Relaxed point defects in Hf4TiN5 (R-3m)

Each is one defect in a periodic cell, named by the atoms that it adds and removes. Nearby atoms may have rearranged, and its site needn't be the most stable one. Unless it was free, the lattice is the bulk crystal's, which may come from another functional.

One interstitial He atom (HeHf12N15Ti3), relaxed in r2SCAN with the lattice free:
31
Lattice="4.7753 2.7611 -0.0024 -4.7753 2.7611 -0.0025 0 -7.3745 13.0022" pbc="T T T"
He -3.196 1.818 0.46
N 1.58 0.981 1.247
N -1.542 0.882 1.26
N -0.074 3.644 1.257
Hf -3.196 1.838 2.562
Hf -0.012 1.836 2.553
Hf 3.172 1.836 2.553
N -3.196 0.006 3.832
N -0.005 -0.004 3.834
N 3.164 -0.004 3.834
Hf -0.017 -1.842 5.17
Hf -1.599 0.919 5.167
Hf 1.58 0.927 5.17
N -1.604 -0.917 6.486
N 1.58 -0.916 6.482
N 4.764 -0.917 6.486
Hf -1.6 -2.751 7.767
Hf 1.58 -2.758 7.785
Hf -0.016 0.01 7.765
N -3.196 -1.829 9.102
N -0.012 -1.836 9.102
N 3.172 -1.836 9.102
Hf -3.196 -3.658 10.426
Hf -0.021 -3.679 10.438
Hf 3.181 -3.679 10.438
N 1.58 -2.739 11.523
N -0.014 -5.514 11.732
N -1.602 -2.753 11.729
Ti 1.58 -4.825 12.962
Ti -1.431 -4.486 12.953
Ti 4.591 -4.486 12.953

One interstitial H atom (HHf36N45Ti9), relaxed in r2SCAN with the lattice free:
91
Lattice="-4.7661 -8.2381 -0.0034 -9.5323 0 0 0 7.3174 -12.8612" pbc="T T T"
N -12.708 -0.006 -11.671
N -9.53 -0.006 -11.671
N -6.353 -0.02 -11.654
N -11.119 2.736 -11.664
N -7.942 2.734 -11.673
N -4.763 2.734 -11.673
N -9.541 5.488 -11.658
N -6.353 5.486 -11.667
N -3.164 5.488 -11.658
Hf -12.706 -1.842 -10.416
Hf -9.532 -1.842 -10.416
Hf -6.353 -1.834 -10.371
Hf -11.119 0.907 -10.414
Hf -7.941 0.912 -10.417
Hf -4.765 0.912 -10.417
Hf -9.521 3.654 -10.42
Hf -6.353 3.656 -10.409
Hf -3.184 3.654 -10.42
N -11.119 -0.918 -9.082
N -8.055 -0.858 -9.124
N -4.65 -0.858 -9.124
N -9.533 1.82 -9.08
N -6.353 1.818 -9.07
N -3.172 1.82 -9.08
N -1.587 4.44 -9.128
N -7.948 4.572 -9.064
N -4.757 4.572 -9.064
H -6.353 -1.839 -8.398
Hf -7.916 -2.738 -7.753
Hf -4.789 -2.738 -7.753
Hf -6.353 -0.036 -7.758
Hf -11.119 -2.749 -7.74
Hf -9.533 -0.005 -7.734
Hf -3.172 -0.005 -7.734
Hf -7.945 2.738 -7.74
Hf -4.76 2.738 -7.74
Hf -1.587 2.742 -7.737
N -7.943 -4.567 -6.443
N -4.763 -4.567 -6.443
N -12.719 -1.845 -6.447
N -9.518 -1.845 -6.447
N -11.119 0.911 -6.449
N -7.922 0.902 -6.446
N -4.783 0.902 -6.446
N -6.353 3.653 -6.446
N -6.353 -1.832 -6.277
Hf -12.699 -3.67 -5.135
Hf -9.539 -3.67 -5.135
Hf -6.353 -3.689 -5.122
Hf -11.119 -0.912 -5.127
Hf -7.966 -0.909 -5.12
Hf -4.739 -0.909 -5.12
Hf -9.536 1.816 -5.131
Hf -6.353 1.834 -5.127
Hf -3.169 1.816 -5.131
N -12.718 -5.496 -3.802
N -9.52 -5.496 -3.802
N -6.353 -5.488 -3.788
N -7.937 -2.751 -3.797
N -4.768 -2.751 -3.797
N -11.119 -2.748 -3.796
N -9.526 -0.007 -3.784
N -6.353 -0.01 -3.801
N -3.18 -0.007 -3.784
Hf -11.119 -4.586 -2.488
Hf -7.952 -4.587 -2.464
Hf -4.754 -4.587 -2.464
Hf -9.537 -1.837 -2.468
Hf -6.353 -1.831 -2.462
Hf -3.168 -1.837 -2.468
Hf -7.942 0.916 -2.468
Hf -4.764 0.916 -2.468
Hf -1.587 0.905 -2.49
N -11.119 -6.413 -1.216
N -7.934 -6.415 -1.215
N -4.771 -6.415 -1.215
N -9.533 -3.661 -1.214
N -6.353 -3.666 -1.227
N -3.173 -3.661 -1.214
N -7.944 -0.921 -1.216
N -4.762 -0.921 -1.216
N -1.587 -0.914 -1.212
Ti -12.702 -5.495 -0.021
Ti -9.536 -5.495 -0.021
Ti -6.353 -5.486 -0.001
Ti -7.925 -2.752 -0.002
Ti -4.78 -2.752 -0.002
Ti -11.119 -2.747 -0.01
Ti -9.532 -0.006 -0.007
Ti -6.353 -0.002 -0.01
Ti -3.173 -0.006 -0.007

One interstitial O atom (Hf36N45OTi9), relaxed in r2SCAN with the lattice free:
91
Lattice="4.78 8.267 0.0045 4.78 -8.267 -0.0045 0 7.3414 -12.8851" pbc="T T T"
Ti 3.196 1.817 -12.885
Ti 1.608 4.582 -12.878
Ti 4.783 4.582 -12.878
Ti 3.196 7.347 -12.875
Ti 6.413 7.347 -12.883
Ti 9.538 7.347 -12.883
Ti 3.196 12.852 -12.857
Ti 1.623 10.102 -12.845
Ti 4.768 10.102 -12.845
N 4.777 2.753 -11.677
N 3.196 5.499 -11.674
N 6.377 5.507 -11.668
N 1.603 8.253 -11.674
N 4.788 8.253 -11.674
N 7.976 8.263 -11.663
N 3.196 11.022 -11.675
N 6.394 11.02 -11.672
N 4.794 13.774 -11.664
Hf 4.8 0.922 -10.441
Hf 3.196 3.676 -10.407
Hf 6.384 3.655 -10.432
Hf 1.616 6.427 -10.431
Hf 4.775 6.427 -10.431
Hf 7.976 6.423 -10.423
Hf 3.196 9.189 -10.398
Hf 6.371 9.189 -10.436
Hf 4.787 11.922 -10.427
N 4.79 -0.922 -9.111
N 3.196 1.828 -9.114
N 6.371 1.831 -9.088
N 1.598 4.588 -9.112
N 4.793 4.588 -9.112
N 7.976 4.591 -9.094
N 3.196 7.342 -9.09
N 6.381 7.345 -9.106
N 4.8 10.098 -9.084
Hf 4.825 -2.778 -7.776
Hf 3.196 0.031 -7.772
Hf 6.384 -0.006 -7.775
Hf 7.976 2.745 -7.764
Hf 1.601 2.754 -7.76
Hf 4.79 2.754 -7.76
Hf 3.196 5.503 -7.761
Hf 6.346 5.489 -7.772
Hf 4.787 8.261 -7.771
N 7.976 6.422 -6.756
N 6.373 -1.821 -6.446
N 4.804 0.896 -6.45
N 3.196 3.672 -6.435
N 6.404 3.67 -6.449
N 9.548 3.67 -6.449
N 4.798 6.446 -6.441
N 3.196 9.18 -6.441
N 6.367 9.163 -6.445
Hf 3.196 1.833 -5.157
Hf 7.976 4.546 -5.151
Hf 1.6 4.587 -5.153
Hf 4.791 4.587 -5.153
Hf 4.823 -0.896 -5.15
Hf 6.366 1.843 -5.136
Hf 3.196 7.337 -5.135
Hf 6.348 7.371 -5.145
Hf 4.806 10.11 -5.132
O 3.196 -1.841 -4.481
N 6.375 -0.007 -3.818
N 1.609 2.759 -3.79
N 4.782 2.759 -3.79
N 7.976 2.758 -3.815
N 3.196 5.501 -3.794
N 4.796 8.26 -3.813
N 5.034 -2.894 -3.701
N 3.196 0.276 -3.703
N 6.137 5.373 -3.697
Hf 3.196 -1.844 -2.461
Hf 7.976 0.912 -2.476
Hf 3.196 3.671 -2.464
Hf 4.785 -4.603 -2.446
Hf 6.391 -1.832 -2.44
Hf 1.592 0.92 -2.441
Hf 4.799 0.92 -2.441
Hf 6.386 3.664 -2.442
Hf 4.78 6.435 -2.435
N 4.79 -6.427 -1.199
N 3.196 -3.655 -1.212
N 6.392 -3.683 -1.197
N 1.621 -0.927 -1.209
N 4.771 -0.927 -1.209
N 7.976 -0.92 -1.196
N 3.196 1.848 -1.198
N 6.381 1.84 -1.195
N 4.779 4.584 -1.193

One interstitial B atom (BHf36N45Ti9), relaxed in r2SCAN with the lattice free:
91
Lattice="4.7833 8.2715 0.0027 4.7833 -8.2715 -0.0027 0 7.3482 -12.8847" pbc="T T T"
Ti 3.227 1.846 -12.884
Ti 6.388 7.322 -12.882
Ti 4.765 10.117 -12.881
N 1.604 6.431 -12.695
N 4.799 2.759 -11.691
N 6.388 5.505 -11.691
N 4.807 8.28 -11.701
N 7.968 8.28 -11.701
N 3.193 11.03 -11.688
N 6.388 11.002 -11.703
N 3.43 5.384 -11.605
N 1.604 8.53 -11.61
N 4.562 13.656 -11.602
Hf 1.604 6.429 -10.637
Hf 4.771 0.93 -10.404
Hf 3.189 3.651 -10.404
Hf 6.388 3.674 -10.435
Hf 4.817 6.453 -10.401
Hf 7.958 6.453 -10.401
Hf 3.221 9.202 -10.401
Hf 6.388 9.186 -10.425
Hf 4.802 11.923 -10.401
N 4.83 -0.942 -9.142
N 3.205 1.843 -9.084
N 6.388 1.844 -9.107
N 1.604 4.64 -9.145
N 4.804 4.591 -9.098
N 7.971 4.591 -9.098
N 3.162 7.33 -9.139
N 6.388 7.339 -9.08
N 4.786 10.115 -9.081
Hf 4.807 -2.761 -7.795
Hf 3.183 0.007 -7.782
Hf 6.388 -0.003 -7.795
Hf 1.604 2.748 -7.777
Hf 4.804 2.755 -7.757
Hf 7.971 2.755 -7.757
Hf 3.185 5.511 -7.792
Hf 6.388 5.508 -7.754
Hf 4.809 8.278 -7.78
N 3.203 -1.831 -6.48
N 1.604 0.913 -6.458
N 4.79 0.907 -6.476
N 0.014 3.678 -6.479
N 3.194 3.678 -6.479
N 6.388 3.681 -6.471
N 1.604 6.438 -6.491
N 4.789 6.441 -6.477
N 3.202 9.178 -6.473
Hf 4.805 -0.928 -5.183
Hf 3.198 1.847 -5.181
Hf 6.388 1.844 -5.178
Hf 1.604 4.605 -5.198
Hf 4.79 4.591 -5.18
Hf 7.985 4.591 -5.18
Hf 3.187 7.344 -5.18
Hf 6.388 7.347 -5.157
Hf 4.794 10.119 -5.179
N 4.812 -2.771 -3.86
N 3.215 0.013 -3.871
N 1.604 2.782 -3.867
N 3.179 5.501 -3.857
N 6.388 5.495 -3.859
N 4.777 8.285 -3.868
N 6.388 0.008 -3.848
N 4.796 2.751 -3.84
N 7.98 2.751 -3.84
Hf 3.213 -1.846 -2.556
Hf 1.604 0.938 -2.552
Hf 4.778 6.425 -2.553
Hf 4.798 -4.595 -2.525
Hf 6.388 -1.841 -2.524
Hf 4.793 0.913 -2.533
Hf 7.982 0.913 -2.533
Hf 3.194 3.677 -2.522
Hf 6.388 3.679 -2.526
N 4.765 -6.409 -1.254
N 3.21 -3.71 -1.251
N 4.826 -0.914 -1.25
N 7.949 -0.914 -1.25
N 6.388 1.839 -1.271
N 3.226 1.862 -1.251
N 6.388 -3.669 -1.235
B 1.604 -0.919 -1.209
N 4.782 4.562 -1.249
Ti 3.33 0.079 -0.074
Ti 9.445 0.079 -0.074
Ti 6.388 5.363 -0.075
Ti 4.793 -2.761 -0.041
Ti 1.604 2.757 -0.041
Ti 3.199 5.51 -0.038

One interstitial S atom (Hf36N45STi9), relaxed in r2SCAN with the lattice free:
91
Lattice="-4.8027 -8.3142 -0.0013 -9.6054 0 0 0 7.3883 -12.9181" pbc="T T T"
S -6.403 5.54 -12.307
N -12.829 0.021 -11.733
N -9.582 0.021 -11.733
N -6.403 -0.01 -11.727
N -8.012 2.731 -11.731
N -4.793 2.731 -11.731
N -11.205 2.768 -11.714
N -9.638 5.544 -11.731
N -3.167 5.544 -11.731
Hf -6.403 -1.869 -10.471
Hf -11.205 0.933 -10.465
Hf -8.016 0.926 -10.471
Hf -4.789 0.926 -10.471
Hf -9.615 3.68 -10.469
Hf -3.191 3.68 -10.469
Hf -12.86 -1.818 -10.45
Hf -9.551 -1.818 -10.45
Hf -6.403 3.627 -10.448
N -6.403 5.539 -9.869
N -7.993 -0.924 -9.147
N -4.813 -0.924 -9.147
N -9.61 1.847 -9.114
N -6.403 1.828 -9.14
N -3.195 1.847 -9.114
N -1.6 4.606 -9.114
N -11.205 -0.624 -9.018
N -8.27 4.463 -9.012
N -4.535 4.463 -9.012
Hf -11.205 -2.778 -7.861
Hf -7.995 -2.755 -7.772
Hf -4.811 -2.755 -7.772
Hf -9.582 -0.009 -7.778
Hf -6.403 -0.011 -7.771
Hf -3.223 -0.009 -7.778
Hf -7.987 2.753 -7.782
Hf -4.818 2.753 -7.782
Hf -1.6 2.765 -7.779
N -11.205 -4.597 -6.499
N -12.782 -1.861 -6.491
N -9.629 -1.861 -6.491
N -6.403 -1.88 -6.479
N -11.205 0.93 -6.494
N -8.027 0.932 -6.484
N -4.778 0.932 -6.484
N -3.184 3.686 -6.481
N -0.016 3.686 -6.481
Hf -12.817 -3.703 -5.201
Hf -9.594 -3.703 -5.201
Hf -6.403 -3.675 -5.152
Hf -11.205 -0.907 -5.211
Hf -7.969 -0.924 -5.177
Hf -4.836 -0.924 -5.177
Hf -9.605 1.841 -5.177
Hf -6.403 1.826 -5.197
Hf -3.2 1.841 -5.177
N -12.785 -5.531 -3.889
N -9.626 -5.531 -3.889
N -6.403 -5.543 -3.888
N -11.205 -2.781 -3.899
N -9.608 -0.017 -3.877
N -3.197 -0.017 -3.877
N -7.981 -2.754 -3.821
N -4.824 -2.754 -3.821
N -6.403 -0.037 -3.804
Hf -8.006 -4.66 -2.577
Hf -4.8 -4.66 -2.577
Hf -11.205 -4.62 -2.555
Hf -9.636 -1.837 -2.573
Hf -3.169 -1.837 -2.573
Hf -8.03 0.942 -2.589
Hf -4.776 0.942 -2.589
Hf -1.6 0.924 -2.522
Hf -6.403 -1.858 -2.344
N -8.106 -0.859 -1.351
N -4.7 -0.859 -1.351
N -8.006 -6.471 -1.27
N -4.799 -6.471 -1.27
N -11.205 -6.424 -1.335
N -6.403 -3.814 -1.34
N -9.644 -3.722 -1.336
N -3.161 -3.722 -1.336
N -1.6 -0.927 -1.278
Ti -12.827 -5.56 -0.072
Ti -9.583 -5.56 -0.072
Ti -6.403 -5.561 -0.084
Ti -11.205 -2.739 -0.078
Ti -3.165 0.008 -0.102
Ti -0.035 0.008 -0.102
Ti -11.205 -7.952 -0.026
Ti -8.313 -2.96 -0.029
Ti -4.492 -2.96 -0.029
